Relaxed structures from a DFT study of an adlayer of Me-amd on Ru(10-15)

They can include metastable forms and reference structures, such as a clean host or a free molecule. Learned potentials proposed many of the starting structures, and made any amorphous part.

A slab (C28H63N14Ru100), relaxed in rev-vdW-DF2 with the first 50 atoms held:
205
Lattice="14.2115 0 0 -6.4626 11.9131 0 0 0 25" pbc="T T F"
Ru 7.378 0.919 6
Ru 6.086 3.301 6
Ru 4.793 5.684 6
Ru 3.501 8.067 6
Ru 2.208 10.449 6
Ru 0.273 0.148 6.134
Ru -1.02 2.53 6.134
Ru -2.312 4.913 6.134
Ru -3.605 7.296 6.134
Ru -4.897 9.678 6.134
Ru 4.793 1.058 6.803
Ru 3.501 3.441 6.803
Ru 2.208 5.824 6.803
Ru 0.916 8.206 6.803
Ru -0.377 10.589 6.803
Ru 11.899 0.287 6.937
Ru 10.607 2.67 6.937
Ru 9.314 5.053 6.937
Ru 8.022 7.435 6.937
Ru 6.729 9.818 6.937
Ru 2.208 1.198 7.607
Ru 0.916 3.581 7.607
Ru -0.377 5.963 7.607
Ru -1.669 8.346 7.607
Ru -2.962 10.729 7.607
Ru 9.314 0.427 7.741
Ru 8.022 2.81 7.741
Ru 6.729 5.192 7.741
Ru 5.437 7.575 7.741
Ru 4.144 9.957 7.741
Ru -0.377 1.338 8.411
Ru -1.669 3.72 8.411
Ru -2.962 6.103 8.411
Ru -4.254 8.485 8.411
Ru -5.547 10.868 8.411
Ru 6.729 0.567 8.544
Ru 5.437 2.949 8.544
Ru 4.144 5.332 8.544
Ru 2.852 7.714 8.544
Ru 1.559 10.097 8.544
Ru 11.25 1.477 9.214
Ru 9.957 3.86 9.214
Ru 8.665 6.242 9.214
Ru 7.372 8.625 9.214
Ru 6.08 11.008 9.214
Ru 4.144 0.706 9.348
Ru 2.852 3.089 9.348
Ru 1.559 5.471 9.348
Ru 0.267 7.854 9.348
Ru -1.026 10.237 9.348
Ru 8.661 1.619 10.003
Ru 7.378 4.008 10.006
Ru 6.079 6.395 10.027
Ru 4.781 8.767 10.037
Ru 3.503 11.141 10.007
Ru 1.578 0.851 10.126
Ru 0.279 3.23 10.115
Ru -1.011 5.614 10.119
Ru -2.319 7.991 10.111
Ru -3.604 10.381 10.114
Ru 6.074 1.752 10.781
Ru 4.805 4.155 10.787
Ru 3.514 6.527 10.807
Ru 2.201 8.908 10.803
Ru 0.91 11.293 10.757
Ru 13.181 0.984 10.914
Ru 11.893 3.362 10.925
Ru 10.607 5.72 10.942
Ru 9.295 8.129 10.924
Ru 8.014 10.497 10.928
Ru 3.495 1.899 11.629
Ru 2.194 4.267 11.614
Ru 0.898 6.647 11.624
Ru -0.425 9.02 11.609
Ru -1.718 11.452 11.628
Ru 10.591 1.131 11.693
Ru 9.313 3.498 11.697
Ru 8.027 5.9 11.711
Ru 6.71 8.274 11.732
Ru 5.398 10.641 11.754
Ru -0.427 4.406 12.317
Ru -1.68 6.772 12.313
Ru -2.996 9.17 12.299
Ru 7.931 1.217 12.448
Ru 0.906 2.001 12.374
Ru -4.301 11.558 12.37
Ru 6.703 3.59 12.48
Ru 5.465 5.967 12.548
Ru 2.794 10.822 12.523
Ru 4.066 8.413 12.607
Ru 12.604 2.191 13.092
Ru 10.034 6.997 13.109
Ru 8.687 9.286 13.146
Ru 7.296 11.653 13.064
Ru 11.322 4.513 13.166
Ru 2.847 6.117 13.236
Ru 0.199 10.919 13.178
Ru 5.398 1.436 13.308
Ru 4.124 3.805 13.265
Ru 1.442 8.641 13.297
H 10.299 1.342 14.346
N 2.535 0.042 14.394
N 1.49 2.113 14.406
N 7.35 3.797 14.435
N 6.495 5.933 14.418
H 6.283 7.984 14.443
H -3.077 10.047 14.522
H 11.394 0.014 14.624
H 7.857 1.776 14.593
H 0.22 3.761 14.638
H -1.537 7.574 14.642
N 2.927 11.397 14.561
H 9.231 2.922 14.713
H 1.938 4.11 14.845
H 0.327 6.124 14.847
N 3.955 8.592 14.832
H 5.548 9.919 14.821
C 10.419 0.417 14.931
N 2.065 7.256 14.867
C 2.155 1.148 15.046
C 8.181 2.765 14.996
N -3.581 7.54 15.021
N 1.055 10.15 15.006
H -1.993 11.354 14.971
C 1.158 3.361 15.063
C 7.086 4.927 15.073
C 6.47 7.17 15.149
C -3.039 11.012 15.052
H 13.836 0.469 15.172
N 12.63 2.171 15.162
N 11.275 4.044 15.224
N 8.924 9.079 15.223
N 4.348 3.839 15.345
N 5.358 1.761 15.408
H 9.627 5.279 15.397
H 3.917 5.848 15.409
C -2.228 7.214 15.437
H -0.567 8.957 15.437
H -2.042 6.135 15.509
C 3.053 7.947 15.546
H 7.364 10.411 15.507
C 2.086 10.943 15.46
C 1.017 6.533 15.598
H 7.433 7.379 15.632
C 4.869 9.466 15.555
H 6.577 0.139 15.653
C -4.338 8.329 15.793
C 13.302 1.118 15.892
C 11.974 3.092 15.863
H 5.681 7.157 15.916
H 10.437 0.67 16.003
C 4.876 2.837 16.037
C 0.126 9.595 15.983
H 8.113 2.671 16.096
C 10.309 4.741 16.059
C 3.984 5.011 16.109
C 8.105 9.882 16.113
H 4.341 10.266 16.077
H -3.292 10.822 16.109
H 1.01 3.285 16.155
H 1.419 5.696 16.186
C 6.024 0.827 16.287
H 0.448 7.176 16.281
H 5.461 8.939 16.317
H -1.939 7.704 16.382
H 12.603 0.48 16.465
C 2.412 1.226 16.535
C 7.382 5.118 16.55
H -0.474 10.356 16.503
H -0.147 1.496 16.589
H 3.014 4.889 16.624
H 9.739 4.034 16.676
H 10.761 5.478 16.745
H 8.184 5.848 16.725
H -5.509 10.634 16.66
H 3.397 0.829 16.785
H 0.634 8.995 16.755
H 5.319 0.242 16.912
H 2.353 2.247 16.92
H 4.721 5.279 16.88
H 7.559 9.279 16.865
C 2.203 11.323 16.923
H 8.629 0.503 17.037
H 6.726 1.322 16.977
H 7.669 4.182 17.036
H 1.674 0.615 17.082
H 6.498 5.516 17.064
C 3.103 7.928 17.052
C -4.158 8.36 17.296
C 11.981 3.045 17.376
H 4.115 7.656 17.393
H 3.159 11.001 17.362
H 2.393 7.209 17.475
H 2.886 8.916 17.479
H 1.394 10.9 17.525
C 4.914 2.909 17.559
H -3.466 7.586 17.642
H -3.796 9.338 17.656
H 11.157 2.417 17.763
H -1.294 2.619 17.756
H 11.862 4.045 17.811
H 9.084 8.184 17.788
H 5.858 3.342 17.924
H 4.097 3.526 17.948
H 4.819 1.917 18.013

A slab (C32H72N16Ru100), relaxed in rev-vdW-DF2 with the first 50 atoms held:
220
Lattice="14.2115 0 0 -6.4626 11.9131 0 0 0 25" pbc="T T F"
Ru 7.378 0.919 6
Ru 6.086 3.301 6
Ru 4.793 5.684 6
Ru 3.501 8.067 6
Ru 2.208 10.449 6
Ru 0.273 0.148 6.134
Ru -1.02 2.53 6.134
Ru -2.312 4.913 6.134
Ru -3.605 7.296 6.134
Ru -4.897 9.678 6.134
Ru 4.793 1.058 6.803
Ru 3.501 3.441 6.803
Ru 2.208 5.824 6.803
Ru 0.916 8.206 6.803
Ru -0.377 10.589 6.803
Ru 11.899 0.287 6.937
Ru 10.607 2.67 6.937
Ru 9.314 5.053 6.937
Ru 8.022 7.435 6.937
Ru 6.729 9.818 6.937
Ru 2.208 1.198 7.607
Ru 0.916 3.581 7.607
Ru -0.377 5.963 7.607
Ru -1.669 8.346 7.607
Ru -2.962 10.729 7.607
Ru 9.314 0.427 7.741
Ru 8.022 2.81 7.741
Ru 6.729 5.192 7.741
Ru 5.437 7.575 7.741
Ru 4.144 9.957 7.741
Ru -0.377 1.338 8.411
Ru -1.669 3.72 8.411
Ru -2.962 6.103 8.411
Ru -4.254 8.485 8.411
Ru -5.547 10.868 8.411
Ru 6.729 0.567 8.544
Ru 5.437 2.949 8.544
Ru 4.144 5.332 8.544
Ru 2.852 7.714 8.544
Ru 1.559 10.097 8.544
Ru 11.25 1.477 9.214
Ru 9.957 3.86 9.214
Ru 8.665 6.242 9.214
Ru 7.372 8.625 9.214
Ru 6.08 11.008 9.214
Ru 4.144 0.706 9.348
Ru 2.852 3.089 9.348
Ru 1.559 5.471 9.348
Ru 0.267 7.854 9.348
Ru -1.026 10.237 9.348
Ru 8.665 1.614 9.98
Ru 7.378 4.01 9.986
Ru 6.08 6.381 10.027
Ru 4.792 8.752 10.015
Ru 3.489 11.143 9.996
Ru 1.548 0.858 10.124
Ru -1.001 5.614 10.147
Ru -2.297 8.01 10.134
Ru -3.598 10.391 10.105
Ru 0.28 3.244 10.172
Ru 6.088 1.757 10.753
Ru 4.795 4.154 10.769
Ru 3.497 6.516 10.84
Ru 2.196 8.882 10.823
Ru 0.904 11.27 10.792
Ru 13.18 1.003 10.947
Ru 11.89 3.358 10.92
Ru 10.588 5.773 10.895
Ru 9.291 8.145 10.926
Ru 7.984 10.515 10.93
Ru 3.442 1.863 11.608
Ru 2.186 4.281 11.648
Ru -1.67 11.398 11.613
Ru 10.578 1.124 11.687
Ru 9.296 3.498 11.681
Ru 8.042 5.891 11.702
Ru 0.934 6.653 11.679
Ru 6.736 8.257 11.704
Ru -0.373 9.042 11.667
Ru 5.412 10.644 11.672
Ru -1.712 6.804 12.306
Ru -3.012 9.196 12.298
Ru -4.316 11.525 12.331
Ru 7.974 1.248 12.408
Ru 0.863 1.979 12.432
Ru 6.714 3.61 12.444
Ru -0.526 4.412 12.444
Ru 4.104 8.383 12.488
Ru 2.792 10.774 12.461
Ru 5.453 5.946 12.564
Ru 11.139 4.584 13.065
Ru 9.998 7.046 13.122
Ru 8.611 9.309 13.144
Ru 7.303 11.735 13.119
Ru 5.428 1.38 13.159
Ru 12.351 2.08 13.171
Ru 4.118 3.652 13.198
Ru 0.301 11.026 13.33
Ru 2.976 6.048 13.408
Ru 1.655 8.586 13.418
H 9.407 0 14.112
H 4.46 9.548 14.097
H 6.224 9.1 14.201
H -0.044 8.113 14.279
H -2.96 9.753 14.293
N -3.813 11.66 14.332
N 7.369 3.829 14.39
H 7.967 1.838 14.512
H 9.32 3.012 14.517
H 1.509 4.334 14.52
N -0.483 4.932 14.543
N 6.276 5.847 14.541
N 5.838 11.107 14.483
N 0.985 1.321 14.568
H 1.23 6.118 14.62
C 5.459 9.742 14.639
H -1.82 11.068 14.716
H -1.831 7.257 14.818
C -2.861 10.723 14.843
C 8.289 2.839 14.881
H 5.155 7.524 14.94
H 5.935 2.031 15.026
N 11.485 4.879 15.049
C 0.874 5.109 14.973
C 1.979 0.564 15.111
N 11.869 1.359 15.131
H -0.38 2.811 15.065
C 6.998 4.888 15.11
N -3.845 7.638 15.072
N 4.313 3.368 15.19
N 1.123 11.562 15.207
C 2.57 11.668 15.152
H 9.477 5.213 15.344
H 6.898 7.679 15.332
N 8.675 9.197 15.276
C 11.935 0.066 15.431
C 6.023 7.013 15.356
C 0.2 8.417 15.359
C -1.452 4.967 15.459
N 3.53 5.506 15.508
N 1.572 8.757 15.547
H 3.069 10.765 15.534
H 4.412 1.279 15.624
C 0.369 2.193 15.556
C -2.499 7.61 15.609
H -0.468 9.271 15.568
H 9.417 0.629 15.698
C 5.012 2.197 15.654
H 5.202 9.437 15.661
H 7.594 10.916 15.718
C 9.555 8.383 15.837
H -0.097 7.521 15.929
H -2.186 8.616 15.914
H -3.014 10.473 15.902
H 8.298 2.742 15.977
H 1.115 2.857 16.021
H 11.725 3.204 15.995
C 3.91 4.342 16.015
C 10.353 4.971 15.951
H 3.397 7.501 15.982
H 1.02 5.095 16.061
C 7.954 10.027 16.229
C 11.58 2.183 16.287
H -0.123 1.623 16.361
H 5.787 6.785 16.405
H 10.15 4.036 16.491
C 3.263 6.543 16.471
H -2.375 6.973 16.495
C 0.597 11.67 16.468
C 2.267 0.688 16.587
H 10.54 2.045 16.632
C 7.322 5.001 16.588
H 5.443 2.29 16.667
H 10.455 5.759 16.708
H 7.092 9.497 16.671
N -0.63 11.288 16.715
H 2.556 1.719 16.826
H 7.874 5.926 16.809
C 1.95 8.987 16.832
H 3.076 0.031 16.905
C -1.123 5.019 16.94
H 2.229 6.506 16.86
C 5.285 11.553 16.868
H 7.911 4.161 16.962
H 5.187 10.479 16.978
H 12.236 1.978 17.15
N 3.187 9.303 17.14
H -5.613 10.349 17.058
H 1.376 0.468 17.192
H -0.493 4.16 17.22
H 6.39 5.039 17.168
H -0.575 5.931 17.221
H 10.864 0.089 17.334
H 8.345 1.314 17.298
H 3.944 6.52 17.338
C -4.502 8.326 17.348
H 6.163 11.892 17.448
C 3.816 4.095 17.511
H -2.032 4.97 17.55
C 7.951 0.324 17.568
H -0.104 8.895 17.622
H -3.924 7.45 17.659
H 2.35 11.579 17.746
H 3.943 3.037 17.758
H 8.724 8.273 17.831
H -3.987 9.215 17.752
H 2.827 4.417 17.874
C 0.931 8.743 17.941
C -1.179 11.424 18.042
H 4.559 4.666 18.089
H -2.117 10.845 18.105
H 5.025 0.559 18.311
H 1.03 7.713 18.328
H 7.402 0.438 18.508
C 3.574 9.259 18.534
H 4.67 9.352 18.613
H 1.122 9.416 18.788
H -0.533 11.04 18.856
H 3.3 8.312 19.041
H 3.148 10.078 19.155

A slab (C32H72N16Ru100), relaxed in rev-vdW-DF2 with the first 50 atoms held:
220
Lattice="14.2115 0 0 -6.4626 11.9131 0 0 0 25" pbc="T T F"
Ru 7.378 0.919 6
Ru 6.086 3.301 6
Ru 4.793 5.684 6
Ru 3.501 8.067 6
Ru 2.208 10.449 6
Ru 0.273 0.148 6.134
Ru -1.02 2.53 6.134
Ru -2.312 4.913 6.134
Ru -3.605 7.296 6.134
Ru -4.897 9.678 6.134
Ru 4.793 1.058 6.803
Ru 3.501 3.441 6.803
Ru 2.208 5.824 6.803
Ru 0.916 8.206 6.803
Ru -0.377 10.589 6.803
Ru 11.899 0.287 6.937
Ru 10.607 2.67 6.937
Ru 9.314 5.053 6.937
Ru 8.022 7.435 6.937
Ru 6.729 9.818 6.937
Ru 2.208 1.198 7.607
Ru 0.916 3.581 7.607
Ru -0.377 5.963 7.607
Ru -1.669 8.346 7.607
Ru -2.962 10.729 7.607
Ru 9.314 0.427 7.741
Ru 8.022 2.81 7.741
Ru 6.729 5.192 7.741
Ru 5.437 7.575 7.741
Ru 4.144 9.957 7.741
Ru -0.377 1.338 8.411
Ru -1.669 3.72 8.411
Ru -2.962 6.103 8.411
Ru -4.254 8.485 8.411
Ru -5.547 10.868 8.411
Ru 6.729 0.567 8.544
Ru 5.437 2.949 8.544
Ru 4.144 5.332 8.544
Ru 2.852 7.714 8.544
Ru 1.559 10.097 8.544
Ru 11.25 1.477 9.214
Ru 9.957 3.86 9.214
Ru 8.665 6.242 9.214
Ru 7.372 8.625 9.214
Ru 6.08 11.008 9.214
Ru 4.144 0.706 9.348
Ru 2.852 3.089 9.348
Ru 1.559 5.471 9.348
Ru 0.267 7.854 9.348
Ru -1.026 10.237 9.348
Ru 8.671 1.618 10.009
Ru 7.399 4.002 10.009
Ru 6.081 6.386 10.017
Ru 4.788 8.758 10.007
Ru 3.491 11.136 9.99
Ru 1.568 0.871 10.134
Ru 0.274 3.244 10.127
Ru -1.011 5.613 10.142
Ru -2.316 8 10.117
Ru -3.595 10.399 10.124
Ru 6.061 1.736 10.8
Ru 4.773 4.15 10.777
Ru 3.485 6.511 10.812
Ru 2.188 8.892 10.773
Ru 0.919 11.285 10.751
Ru 13.171 0.988 10.941
Ru 9.303 8.131 10.927
Ru 8.016 10.523 10.919
Ru 11.881 3.374 10.963
Ru 10.589 5.729 10.974
Ru 3.505 1.879 11.645
Ru 2.185 4.294 11.645
Ru -0.394 9.007 11.63
Ru -1.7 11.456 11.643
Ru 8.028 5.901 11.688
Ru 0.915 6.655 11.66
Ru 6.721 8.271 11.697
Ru 5.445 10.635 11.668
Ru 10.552 1.048 11.75
Ru 9.303 3.476 11.785
Ru -0.435 4.419 12.346
Ru -1.709 6.786 12.332
Ru -2.995 9.19 12.296
Ru 0.852 2.054 12.384
Ru 6.643 3.603 12.418
Ru 2.753 10.706 12.434
Ru -4.322 11.604 12.383
Ru 7.981 1.248 12.509
Ru 5.414 5.962 12.529
Ru 4.068 8.388 12.468
Ru 8.642 9.338 13.101
Ru 7.385 11.694 13.089
Ru 12.459 2.161 13.165
Ru 4.148 3.782 13.236
Ru 11.357 4.634 13.209
Ru 10.032 7.084 13.159
Ru 0.277 10.925 13.177
Ru 1.468 8.573 13.342
Ru 5.49 1.362 13.385
Ru 2.916 6.223 13.381
N 8.963 2.742 13.785
N 10.649 1.072 13.86
H 7.675 4.389 13.957
H 5.298 11.195 14.033
H 4.985 8.248 14.089
H 6.922 7.794 14.298
C 9.529 1.679 14.412
N 1.364 2.302 14.408
N 2.232 0.154 14.451
H 0.164 4.021 14.542
N 6.08 5.923 14.539
H -0.177 6.692 14.519
H 3.541 11.033 14.459
C 4.443 11.702 14.522
C 8.013 3.518 14.579
H 8.103 6.535 14.576
H -3.254 10.228 14.637
H -1.056 10.613 14.62
H 1.898 4.306 14.803
C 7.081 6.88 14.88
H 7.183 2.915 14.974
C 1.077 3.588 15.004
C 4.273 8.299 14.994
H 3.573 9.151 14.977
H 0.773 10.968 15.03
C 1.886 1.286 15.092
N 4.794 4.126 15.118
N -3.833 7.815 15.101
H -1.805 8.366 15.116
N 3.601 7.045 15.23
N 8.548 9.2 15.176
N 12.622 2.418 15.27
N 11.262 4.308 15.321
N 0.983 8.258 15.33
H 6.795 10.313 15.26
C -3.484 11.109 15.251
C -0.341 11.139 15.335
H 13.639 0.6 15.354
H 8.508 4.016 15.419
H -2.118 6.654 15.418
C 0.412 6.915 15.421
C 5.681 5.051 15.465
H 1.218 6.166 15.513
N 5.826 0.603 15.554
H 9.686 5.651 15.63
C -2.489 7.662 15.626
H -2.55 11.579 15.575
H 4.652 11.801 15.596
H 4.212 2.249 15.74
H 5.044 8.547 15.74
C 9.159 1.33 15.818
C 9.478 8.494 15.822
H 8.887 0.269 15.887
C 12.002 3.372 15.948
H 7.093 7.147 15.946
C 13.196 1.337 16.044
C 7.516 9.857 15.954
C 4.155 3.281 16.097
H 0.901 3.568 16.091
H -4.033 10.773 16.141
H 8.314 1.901 16.211
H 3.117 3.6 16.198
C 10.368 5.038 16.222
H -0.356 10.495 16.226
H -0.241 6.779 16.295
H 10.032 1.489 16.478
C 3.472 6.682 16.546
C 1.327 8.874 16.501
N 2.144 9.901 16.49
C 2.054 1.291 16.601
H 6.952 9.165 16.609
H 7.927 10.656 16.6
H 12.446 0.81 16.664
H -0.224 1.674 16.721
H -2.419 7.861 16.71
C 5.937 0.897 16.912
H 3.094 1.1 16.885
H 9.78 4.35 16.858
C 6.275 5 16.853
N 2.73 5.658 16.872
H 10.902 5.718 16.905
H 1.458 0.478 17.044
H 6.617 3.967 17.013
H 7.127 5.671 16.985
H 1.752 2.233 17.064
H 4.616 3.339 17.089
N 6.557 1.952 17.336
C 9.478 8.459 17.335
H 5.297 7.472 17.449
C 12.116 3.407 17.461
H -1.813 11.097 17.46
H 5.532 5.23 17.628
C 4.208 7.505 17.599
H 3.906 8.557 17.563
H 3.488 11.055 17.589
H -4.062 7.691 17.729
H 8.464 8.23 17.696
H -0.43 8.376 17.663
C 2.501 10.576 17.72
H -1.159 2.953 17.802
H -2.123 4.437 17.836
C 0.665 8.367 17.777
H -4.451 9.429 17.781
H 11.29 2.859 17.947
C -1.18 11.862 17.922
H 0.959 7.335 18.006
H 1.798 11.395 17.975
C 2.611 5.223 18.241
H 1.863 4.412 18.293
H 4.654 0.546 18.602
H 4.005 7.124 18.606
H 0.912 8.995 18.638
H 2.585 9.929 18.613
H -0.433 11.356 18.554
H 3.551 4.805 18.662
C 6.609 2.212 18.761
H 7.277 3.068 18.945
H 2.275 6.005 18.952
H 5.62 2.477 19.19
H 6.994 1.358 19.349

A slab (C32H72N16Ru100), relaxed in rev-vdW-DF2 with the first 50 atoms held:
220
Lattice="14.2115 0 0 -6.4626 11.9131 0 0 0 25" pbc="T T F"
Ru 7.378 0.919 6
Ru 6.086 3.301 6
Ru 4.793 5.684 6
Ru 3.501 8.067 6
Ru 2.208 10.449 6
Ru 0.273 0.148 6.134
Ru -1.02 2.53 6.134
Ru -2.312 4.913 6.134
Ru -3.605 7.296 6.134
Ru -4.897 9.678 6.134
Ru 4.793 1.058 6.803
Ru 3.501 3.441 6.803
Ru 2.208 5.824 6.803
Ru 0.916 8.206 6.803
Ru -0.377 10.589 6.803
Ru 11.899 0.287 6.937
Ru 10.607 2.67 6.937
Ru 9.314 5.053 6.937
Ru 8.022 7.435 6.937
Ru 6.729 9.818 6.937
Ru 2.208 1.198 7.607
Ru 0.916 3.581 7.607
Ru -0.377 5.963 7.607
Ru -1.669 8.346 7.607
Ru -2.962 10.729 7.607
Ru 9.314 0.427 7.741
Ru 8.022 2.81 7.741
Ru 6.729 5.192 7.741
Ru 5.437 7.575 7.741
Ru 4.144 9.957 7.741
Ru -0.377 1.338 8.411
Ru -1.669 3.72 8.411
Ru -2.962 6.103 8.411
Ru -4.254 8.485 8.411
Ru -5.547 10.868 8.411
Ru 6.729 0.567 8.544
Ru 5.437 2.949 8.544
Ru 4.144 5.332 8.544
Ru 2.852 7.714 8.544
Ru 1.559 10.097 8.544
Ru 11.25 1.477 9.214
Ru 9.957 3.86 9.214
Ru 8.665 6.242 9.214
Ru 7.372 8.625 9.214
Ru 6.08 11.008 9.214
Ru 4.144 0.706 9.348
Ru 2.852 3.089 9.348
Ru 1.559 5.471 9.348
Ru 0.267 7.854 9.348
Ru -1.026 10.237 9.348
Ru 8.67 1.625 10.009
Ru 7.376 4 10.011
Ru 6.082 6.382 9.987
Ru 4.778 8.765 9.994
Ru 3.495 11.157 10
Ru 1.585 0.858 10.117
Ru 0.286 3.236 10.143
Ru -1.005 5.606 10.129
Ru -2.302 7.987 10.14
Ru -3.582 10.379 10.106
Ru 6.077 1.778 10.792
Ru 4.785 4.144 10.787
Ru 3.473 6.529 10.772
Ru 2.198 8.91 10.779
Ru 0.89 11.268 10.814
Ru 13.177 0.986 10.926
Ru 9.311 8.12 10.926
Ru 8.007 10.5 10.887
Ru 11.888 3.357 10.952
Ru 10.593 5.736 10.963
Ru 2.196 4.277 11.648
Ru 0.911 6.66 11.645
Ru -0.395 9.042 11.64
Ru 10.572 1.119 11.715
Ru 3.527 1.891 11.66
Ru 9.313 3.511 11.704
Ru 8.033 5.898 11.694
Ru 6.716 8.266 11.682
Ru 5.413 10.636 11.687
Ru -1.662 11.428 11.651
Ru -1.727 6.773 12.325
Ru -2.979 9.152 12.307
Ru -4.317 11.504 12.296
Ru 7.973 1.241 12.429
Ru 0.926 1.946 12.375
Ru -0.465 4.387 12.393
Ru 5.354 6.081 12.442
Ru 2.822 10.778 12.443
Ru 6.668 3.761 12.505
Ru 4.037 8.406 12.461
Ru 8.525 9.266 13.095
Ru 7.353 11.643 13.05
Ru 12.576 2.133 13.151
Ru 11.25 4.481 13.197
Ru 10.003 7.06 13.197
Ru 5.502 1.389 13.273
Ru 4.199 3.809 13.298
Ru 2.847 6.164 13.299
Ru 1.578 8.593 13.274
Ru 0.296 10.998 13.463
H 8.556 1.2 14.256
N 5.884 6.636 14.345
H -0.769 6.795 14.306
H 3.753 11.342 14.304
H 5.492 11.416 14.257
N -4.002 11.636 14.302
N 1.606 1.856 14.361
N 7.104 4.702 14.374
H -3.319 9.647 14.38
N 11.057 1.382 14.452
H 1.161 3.884 14.473
N -0.854 4.713 14.541
H 5.981 8.727 14.53
H -0.991 8.761 14.529
H 4.325 8.034 14.572
H 8.6 3.325 14.667
H 2.827 3.458 14.736
H 0.767 6.029 14.674
H -2.116 10.919 14.795
C 4.62 11.898 14.751
C 1.793 3.142 14.946
C -0.311 5.99 14.914
C 5.39 7.874 14.888
C -3.17 10.624 14.897
C 2.161 0.821 14.989
N 10.62 3.574 15.007
C 6.682 5.802 14.997
N -0.916 2.505 15.123
H 6.972 2.787 15.103
C 7.666 3.632 15.14
N 0.896 9.474 15.127
C 8.186 0.815 15.242
N 8.313 9.121 15.174
H 6.811 10.551 15.204
N 6.785 0.446 15.28
N 10.013 7.559 15.273
H -0.249 0.586 15.42
C 10.712 2.295 15.374
N 4.496 4.096 15.411
N 3.094 5.952 15.403
C -0.77 3.751 15.498
H -2.341 6.678 15.472
C -0.46 9.017 15.457
H 2.366 11.878 15.496
H 5.019 2.093 15.61
H 9.899 5.419 15.588
H 1.728 7.475 15.676
H 4.634 11.648 15.817
H 8.409 1.652 15.899
C 9.159 8.386 15.89
C 7.439 10.008 15.919
C -0.676 1.401 16.018
H 1.706 3.182 16.044
H -0.454 6.245 15.973
H 5.328 7.893 15.989
H -1.024 9.805 15.979
H -3.377 10.437 15.963
C 10.346 4.536 16.05
C 3.876 5.081 16.054
C -2.999 7.307 16.061
H -0.425 8.128 16.101
H 7.846 3.877 16.198
N 2.947 9.905 16.174
C 4.867 2.967 16.252
C 2.384 6.859 16.284
H -2.491 8.251 16.303
C 1.677 9.664 16.276
C 7.083 6.059 16.431
C 2.428 0.808 16.47
H 12.629 1.008 16.496
H 8.17 5.977 16.544
H 8.003 10.746 16.513
C 6.377 0.306 16.608
H 3.499 0.642 16.632
H 11.272 4.829 16.561
H 6.757 9.472 16.603
H 0.047 1.637 16.81
C 10.533 1.967 16.845
H 5.796 3.135 16.821
H 9.657 4.175 16.827
H 6.791 7.06 16.758
H 3.068 7.527 16.825
C -0.511 4.121 16.947
N -1.219 11.67 16.919
H -4.567 11.872 16.928
H 2.114 1.718 16.987
H 4.077 2.716 16.977
H 1.771 6.32 17.032
H -3.194 6.795 17.02
H 10.566 0.895 17.055
H 0.529 4.448 17.101
H 6.618 5.332 17.112
H 4.792 10.11 17.129
H 9.59 2.347 17.254
H -1.152 4.954 17.267
H 11.333 2.461 17.42
C 9.215 8.523 17.4
C 3.731 9.974 17.387
H 7.421 1.953 17.585
H -0.707 3.279 17.619
C 3.977 5.172 17.568
C 1.051 9.444 17.645
H 8.275 0.409 17.702
C 7.278 0.868 17.706
H -4.193 9.218 17.703
H -0.03 9.57 17.67
H 8.277 8.903 17.814
H 4.131 6.21 17.893
H 9.427 7.559 17.88
H 4.797 4.568 17.965
H 3.047 4.822 18.049
H 1.281 8.421 17.991
H 3.666 9.056 18.009
H 3.45 10.812 18.06
H -2.595 11.006 18.332
C -1.65 11.573 18.298
H 1.494 10.127 18.381
H 6.836 0.706 18.694
H 4.606 0.645 18.766
H -0.938 11.045 18.959
